Relaxed structures from a DFT study of Rh(CH2CHCH)(CO)2 adsorbed on Rh(111) precovered with 9.9 O per nm²

They can include metastable forms and reference structures, such as a clean host or a free molecule. Learned potentials proposed many of the starting structures, and made any amorphous part.

A slab (C5H4O12Rh65), relaxed in rev-vdW-DF2 with the first 32 atoms held:
86
Lattice="10.7803 0 0 -5.3901 9.336 0 0 0 25" pbc="T T F"
Rh 0 1.556 6
Rh 2.695 1.556 6
Rh 5.39 1.556 6
Rh 8.085 1.556 6
Rh -1.347 3.89 6
Rh 1.347 3.89 6
Rh 4.043 3.89 6
Rh 6.738 3.89 6
Rh -2.695 6.224 6
Rh 0 6.224 6
Rh 2.695 6.224 6
Rh 5.39 6.224 6
Rh -4.043 8.558 6
Rh -1.348 8.558 6
Rh 1.348 8.558 6
Rh 4.043 8.558 6
Rh 1.347 0.778 8.2
Rh 4.043 0.778 8.2
Rh 6.738 0.778 8.2
Rh 9.433 0.778 8.2
Rh 0 3.112 8.2
Rh 2.695 3.112 8.2
Rh 5.39 3.112 8.2
Rh 8.085 3.112 8.2
Rh -1.347 5.446 8.2
Rh 1.347 5.446 8.2
Rh 4.043 5.446 8.2
Rh 6.738 5.446 8.2
Rh -2.695 7.78 8.2
Rh 0 7.78 8.2
Rh 2.695 7.78 8.2
Rh 5.39 7.78 8.2
Rh 9.422 2.324 10.343
Rh 1.35 7.015 10.347
Rh 5.398 0.007 10.388
Rh 8.081 0.002 10.38
Rh 1.35 2.32 10.372
Rh 4.044 2.33 10.354
Rh 6.732 2.326 10.382
Rh -0.004 4.671 10.37
Rh 2.707 4.673 10.376
Rh 5.39 4.673 10.386
Rh 8.078 4.663 10.374
Rh -1.354 7.005 10.382
Rh 4.061 6.999 10.395
Rh 6.734 7.004 10.372
Rh -5.385 9.326 10.395
Rh -2.705 9.33 10.4
Rh -2.704 6.224 12.501
Rh 0.016 1.548 12.598
Rh 2.651 1.52 12.615
Rh -1.363 3.949 12.608
Rh 1.333 3.898 12.642
Rh 4.05 3.946 12.61
Rh 6.704 3.957 12.593
Rh -0.058 6.208 12.609
Rh 2.727 6.22 12.614
Rh -1.418 8.538 12.61
Rh 4.069 8.53 12.591
Rh 5.407 6.248 12.732
Rh -4.03 8.561 12.748
Rh 8.072 1.592 12.798
Rh 1.33 8.536 12.829
Rh 5.343 1.585 12.851
O 9.519 0.726 13.838
O -0.029 3.117 13.821
O 2.701 3.111 13.806
O 1.335 5.47 13.815
O 3.891 0.702 13.895
O 5.379 3.294 13.898
O 8.067 3.286 13.853
O -0.157 7.695 13.88
O 2.823 7.709 13.882
O 6.729 0.788 13.969
C 5.195 6.133 14.706
Rh -3.635 6.793 14.848
C -4.266 8.877 14.767
H -5.283 9.245 14.931
H -1.528 8.134 15.35
O 4.441 5.863 15.557
C -3.031 5.265 15.777
C -3.544 8.758 15.972
C -2.335 8.029 16.078
O 8.071 4.439 16.506
H -4.102 8.983 16.89
H -2.019 7.697 17.069

A slab (C5H4O12Rh65), relaxed in rev-vdW-DF2 with the first 32 atoms held:
86
Lattice="10.7803 0 0 -5.3901 9.336 0 0 0 25" pbc="T T F"
Rh 0 1.556 6
Rh 2.695 1.556 6
Rh 5.39 1.556 6
Rh 8.085 1.556 6
Rh -1.347 3.89 6
Rh 1.347 3.89 6
Rh 4.043 3.89 6
Rh 6.738 3.89 6
Rh -2.695 6.224 6
Rh 0 6.224 6
Rh 2.695 6.224 6
Rh 5.39 6.224 6
Rh -4.043 8.558 6
Rh -1.348 8.558 6
Rh 1.348 8.558 6
Rh 4.043 8.558 6
Rh 1.347 0.778 8.2
Rh 4.043 0.778 8.2
Rh 6.738 0.778 8.2
Rh 9.433 0.778 8.2
Rh 0 3.112 8.2
Rh 2.695 3.112 8.2
Rh 5.39 3.112 8.2
Rh 8.085 3.112 8.2
Rh -1.347 5.446 8.2
Rh 1.347 5.446 8.2
Rh 4.043 5.446 8.2
Rh 6.738 5.446 8.2
Rh -2.695 7.78 8.2
Rh 0 7.78 8.2
Rh 2.695 7.78 8.2
Rh 5.39 7.78 8.2
Rh -0.003 0.006 10.361
Rh 2.708 0.001 10.369
Rh 5.405 0.017 10.379
Rh 8.082 -0.001 10.387
Rh -1.34 2.338 10.375
Rh 1.355 2.346 10.377
Rh 4.045 2.326 10.381
Rh 6.731 2.333 10.396
Rh -2.689 4.66 10.352
Rh -0.001 4.668 10.383
Rh 2.705 4.66 10.396
Rh 5.382 4.651 10.392
Rh -4.03 7.005 10.367
Rh -1.352 6.991 10.379
Rh 1.338 6.998 10.351
Rh 4.044 6.989 10.375
Rh 2.741 1.546 12.526
Rh -1.351 8.585 12.528
Rh 8.027 1.548 12.595
Rh 1.4 3.906 12.61
Rh 6.686 3.878 12.596
Rh 2.722 6.218 12.614
Rh 5.365 6.195 12.568
Rh -2.718 6.256 12.641
Rh -3.952 8.529 12.611
Rh 1.297 8.618 12.643
Rh 0.028 1.548 12.738
Rh 4.04 3.905 12.72
Rh 4.048 8.565 12.683
Rh 5.354 1.547 12.759
Rh -1.361 3.907 12.812
Rh 0.012 6.261 12.825
O 6.673 5.427 13.825
O 5.454 7.735 13.806
O 2.66 7.774 13.833
O 1.507 0.736 13.854
O 9.357 0.79 13.855
O 0.116 3.13 13.883
O 7.962 3.062 13.855
O 1.479 5.401 13.892
O -1.426 5.535 13.928
O -0.099 7.945 13.895
C 4.18 4.264 14.713
C 5.738 1.524 14.762
Rh 3.717 2.303 14.893
H 6.635 2.115 14.976
H -1.894 9.123 15.095
O 4.358 5.118 15.491
C 3.875 0.38 15.933
C 5.173 0.932 15.917
C 2.174 2.763 15.918
O 1.341 3.032 16.657
H 3.385 0.203 16.892
H 5.651 1.173 16.874

A slab (C5H4O12Rh65), relaxed in rev-vdW-DF2 with the first 32 atoms held:
86
Lattice="10.7803 0 0 -5.3901 9.336 0 0 0 25" pbc="T T F"
Rh 0 1.556 6
Rh 2.695 1.556 6
Rh 5.39 1.556 6
Rh 8.085 1.556 6
Rh -1.347 3.89 6
Rh 1.347 3.89 6
Rh 4.043 3.89 6
Rh 6.738 3.89 6
Rh -2.695 6.224 6
Rh 0 6.224 6
Rh 2.695 6.224 6
Rh 5.39 6.224 6
Rh -4.043 8.558 6
Rh -1.348 8.558 6
Rh 1.348 8.558 6
Rh 4.043 8.558 6
Rh 1.347 0.778 8.2
Rh 4.043 0.778 8.2
Rh 6.738 0.778 8.2
Rh 9.433 0.778 8.2
Rh 0 3.112 8.2
Rh 2.695 3.112 8.2
Rh 5.39 3.112 8.2
Rh 8.085 3.112 8.2
Rh -1.347 5.446 8.2
Rh 1.347 5.446 8.2
Rh 4.043 5.446 8.2
Rh 6.738 5.446 8.2
Rh -2.695 7.78 8.2
Rh 0 7.78 8.2
Rh 2.695 7.78 8.2
Rh 5.39 7.78 8.2
Rh 1.35 2.324 10.343
Rh 8.069 4.665 10.349
Rh 5.398 0.008 10.384
Rh 8.084 0.002 10.369
Rh 4.039 2.323 10.371
Rh 6.734 2.326 10.38
Rh 9.433 2.328 10.378
Rh 0 4.665 10.377
Rh 2.699 4.672 10.371
Rh 5.396 4.678 10.363
Rh -4.033 7 10.386
Rh -1.348 7.01 10.396
Rh 1.345 7.011 10.368
Rh 4.058 7.002 10.396
Rh -2.701 9.321 10.397
Rh 5.396 9.322 10.385
Rh 4.039 3.944 12.502
Rh 0.047 1.58 12.574
Rh 2.609 1.559 12.614
Rh 1.371 3.829 12.595
Rh -1.363 3.904 12.585
Rh 6.666 3.95 12.633
Rh 2.742 6.194 12.597
Rh -2.724 6.256 12.583
Rh -1.411 8.593 12.623
Rh 4.077 8.557 12.587
Rh 8.073 1.586 12.737
Rh 0.035 6.197 12.707
Rh 5.369 6.239 12.73
Rh 5.302 1.617 12.841
Rh -4.021 8.516 12.766
Rh 1.345 8.571 12.769
O 9.533 0.783 13.823
O 8.075 3.214 13.835
O 1.451 5.343 13.845
O -1.404 5.444 13.823
O 2.812 7.721 13.847
O 3.858 0.773 13.907
O 6.729 0.813 13.932
O 1.311 2.356 13.93
O 5.249 3.314 13.906
O -0.1 7.779 13.863
C 4.998 6.116 14.715
C -4.262 8.874 14.768
H 0.157 0.019 14.92
Rh -3.87 6.755 14.926
H -1.617 7.874 15.302
O 4.185 5.81 15.497
C 7.33 5.175 15.903
C -3.531 8.721 15.966
C -2.393 7.891 16.07
O 7.543 4.303 16.616
H -4.044 9.026 16.887
H -2.07 7.57 17.062

A slab (C5H4O12Rh65), relaxed in rev-vdW-DF2 with the first 32 atoms held:
86
Lattice="10.7803 0 0 -5.3901 9.336 0 0 0 25" pbc="T T F"
Rh 0 1.556 6
Rh 2.695 1.556 6
Rh 5.39 1.556 6
Rh 8.085 1.556 6
Rh -1.347 3.89 6
Rh 1.347 3.89 6
Rh 4.043 3.89 6
Rh 6.738 3.89 6
Rh -2.695 6.224 6
Rh 0 6.224 6
Rh 2.695 6.224 6
Rh 5.39 6.224 6
Rh -4.043 8.558 6
Rh -1.348 8.558 6
Rh 1.348 8.558 6
Rh 4.043 8.558 6
Rh 1.347 0.778 8.2
Rh 4.043 0.778 8.2
Rh 6.738 0.778 8.2
Rh 9.433 0.778 8.2
Rh 0 3.112 8.2
Rh 2.695 3.112 8.2
Rh 5.39 3.112 8.2
Rh 8.085 3.112 8.2
Rh -1.347 5.446 8.2
Rh 1.347 5.446 8.2
Rh 4.043 5.446 8.2
Rh 6.738 5.446 8.2
Rh -2.695 7.78 8.2
Rh 0 7.78 8.2
Rh 2.695 7.78 8.2
Rh 5.39 7.78 8.2
Rh -2.681 9.334 10.345
Rh 8.08 0.006 10.356
Rh -1.337 2.339 10.366
Rh 1.353 2.33 10.397
Rh 4.032 2.34 10.367
Rh 6.747 2.345 10.392
Rh -2.693 4.676 10.386
Rh -0.006 4.674 10.38
Rh 2.689 4.657 10.381
Rh 5.384 4.655 10.363
Rh -1.335 7.009 10.383
Rh 1.352 6.992 10.372
Rh 4.037 6.986 10.423
Rh 6.729 7 10.387
Rh -5.38 9.334 10.373
Rh 0.009 9.335 10.35
Rh 5.402 1.598 12.533
Rh 1.39 8.578 12.533
Rh 7.989 1.484 12.592
Rh 2.743 1.622 12.649
Rh 1.398 3.864 12.616
Rh 4.031 3.888 12.557
Rh 6.631 3.957 12.616
Rh -2.707 6.26 12.585
Rh 4.069 8.491 12.603
Rh -4.003 8.559 12.576
Rh -0.04 1.538 12.718
Rh -1.374 3.89 12.745
Rh 2.782 6.246 12.718
Rh 5.385 6.229 12.701
Rh 0.047 6.248 12.794
Rh -1.311 8.593 12.897
O 1.389 0.762 13.825
O 7.923 3.042 13.806
O 9.3 0.695 13.854
O 4.145 0.958 13.911
O 0.058 3.117 13.872
O 1.456 5.369 13.876
O -1.444 5.479 13.878
O -2.813 7.728 13.897
O 0.227 7.891 13.936
O 6.047 5.055 14.221
C 4.661 7.425 14.207
C 3.463 6.79 14.714
H 5.419 7.832 14.896
H 2.656 7.495 14.985
Rh 4.653 3.925 15.176
C 5.86 2.371 15.49
C 3.557 5.647 15.656
C 3.231 2.984 15.923
O 6.424 1.543 16.046
H 2.574 5.436 16.088
O 2.327 2.437 16.373
H 4.278 5.898 16.47

A slab (C5H4O12Rh65), relaxed in rev-vdW-DF2 with the first 32 atoms held:
86
Lattice="10.7803 0 0 -5.3901 9.336 0 0 0 25" pbc="T T F"
Rh 0 1.556 6
Rh 2.695 1.556 6
Rh 5.39 1.556 6
Rh 8.085 1.556 6
Rh -1.347 3.89 6
Rh 1.347 3.89 6
Rh 4.043 3.89 6
Rh 6.738 3.89 6
Rh -2.695 6.224 6
Rh 0 6.224 6
Rh 2.695 6.224 6
Rh 5.39 6.224 6
Rh -4.043 8.558 6
Rh -1.348 8.558 6
Rh 1.348 8.558 6
Rh 4.043 8.558 6
Rh 1.347 0.778 8.2
Rh 4.043 0.778 8.2
Rh 6.738 0.778 8.2
Rh 9.433 0.778 8.2
Rh 0 3.112 8.2
Rh 2.695 3.112 8.2
Rh 5.39 3.112 8.2
Rh 8.085 3.112 8.2
Rh -1.347 5.446 8.2
Rh 1.347 5.446 8.2
Rh 4.043 5.446 8.2
Rh 6.738 5.446 8.2
Rh -2.695 7.78 8.2
Rh 0 7.78 8.2
Rh 2.695 7.78 8.2
Rh 5.39 7.78 8.2
Rh 5.398 0.006 10.381
Rh 8.085 0.007 10.363
Rh 1.356 2.325 10.364
Rh 4.045 2.33 10.356
Rh 6.723 2.334 10.356
Rh 9.425 2.325 10.369
Rh -0.001 4.666 10.373
Rh 2.698 4.672 10.39
Rh 5.388 4.671 10.399
Rh 8.076 4.666 10.383
Rh -4.038 6.996 10.378
Rh -1.357 7.008 10.391
Rh 1.344 7.007 10.368
Rh 4.056 6.987 10.365
Rh -5.383 9.329 10.373
Rh -2.704 9.331 10.399
Rh -0.037 1.483 12.541
Rh 4.069 8.574 12.49
Rh 2.657 1.522 12.613
Rh 8.098 1.553 12.638
Rh 4.036 3.936 12.62
Rh 6.706 3.942 12.626
Rh 2.759 6.247 12.606
Rh -2.771 6.291 12.6
Rh -1.41 8.574 12.608
Rh -1.365 3.869 12.684
Rh 1.336 3.862 12.692
Rh -0.001 6.242 12.692
Rh 5.37 6.228 12.712
Rh -4.089 8.578 12.68
Rh 1.373 8.575 12.774
Rh 5.365 1.587 12.882
O -0.014 2.946 13.843
O 2.709 3.086 13.831
O 8.046 3.123 13.84
O -1.45 5.497 13.813
O 1.421 5.471 13.832
O 3.893 0.714 13.904
O 6.841 0.804 13.935
O 5.371 3.292 13.913
O -0.093 7.8 13.865
O 2.892 7.81 13.862
C -4.573 9.042 14.625
H 10.548 0.018 14.732
C 5.018 6.131 14.694
Rh -3.923 6.972 14.893
H -1.866 8.391 15.34
O 4.246 5.773 15.496
C 7.442 5.471 15.902
C -3.905 9.008 15.873
C -2.68 8.327 16.065
O 7.767 4.611 16.587
H -4.504 9.265 16.755
H -2.377 8.081 17.085

A slab (O10Rh64), relaxed in rev-vdW-DF2 with the first 32 atoms held:
74
Lattice="10.7803 0 0 -5.3901 9.336 0 0 0 25" pbc="T T F"
Rh 0 1.556 6
Rh 2.695 1.556 6
Rh 5.39 1.556 6
Rh 8.085 1.556 6
Rh -1.347 3.89 6
Rh 1.347 3.89 6
Rh 4.043 3.89 6
Rh 6.738 3.89 6
Rh -2.695 6.224 6
Rh 0 6.224 6
Rh 2.695 6.224 6
Rh 5.39 6.224 6
Rh -4.043 8.558 6
Rh -1.348 8.558 6
Rh 1.348 8.558 6
Rh 4.043 8.558 6
Rh 1.347 0.778 8.2
Rh 4.043 0.778 8.2
Rh 6.738 0.778 8.2
Rh 9.433 0.778 8.2
Rh 0 3.112 8.2
Rh 2.695 3.112 8.2
Rh 5.39 3.112 8.2
Rh 8.085 3.112 8.2
Rh -1.347 5.446 8.2
Rh 1.347 5.446 8.2
Rh 4.043 5.446 8.2
Rh 6.738 5.446 8.2
Rh -2.695 7.78 8.2
Rh 0 7.78 8.2
Rh 2.695 7.78 8.2
Rh 5.39 7.78 8.2
Rh 6.735 7.002 10.335
Rh 2.706 0.004 10.374
Rh 5.401 0.006 10.402
Rh 8.072 0.005 10.399
Rh 10.771 0.004 10.369
Rh 1.35 2.325 10.371
Rh 4.048 2.329 10.358
Rh 6.736 2.318 10.402
Rh 9.421 2.327 10.354
Rh -0.003 4.668 10.372
Rh 2.702 4.667 10.372
Rh 5.39 4.654 10.374
Rh 8.087 4.654 10.372
Rh -1.337 7.004 10.372
Rh 1.346 7.013 10.354
Rh 4.032 7.005 10.369
Rh -2.747 6.25 12.508
Rh 5.427 6.251 12.504
Rh -4.051 8.507 12.504
Rh 0.03 1.514 12.616
Rh 2.646 1.503 12.614
Rh -1.379 3.949 12.616
Rh 1.333 3.894 12.631
Rh 4.061 3.953 12.614
Rh 6.726 3.976 12.636
Rh -0.071 6.216 12.617
Rh 2.743 6.214 12.616
Rh -1.432 8.519 12.636
Rh 4.103 8.519 12.631
Rh 5.346 1.577 12.882
Rh 8.1 1.576 12.861
Rh 1.334 8.528 12.863
O -0.023 3.104 13.803
O 2.704 3.103 13.789
O 1.339 5.464 13.803
O 3.856 0.68 13.907
O 9.597 0.682 13.895
O 5.378 3.317 13.908
O 8.078 3.31 13.9
O -0.179 7.681 13.9
O 2.856 7.68 13.896
O 6.732 0.778 14.001
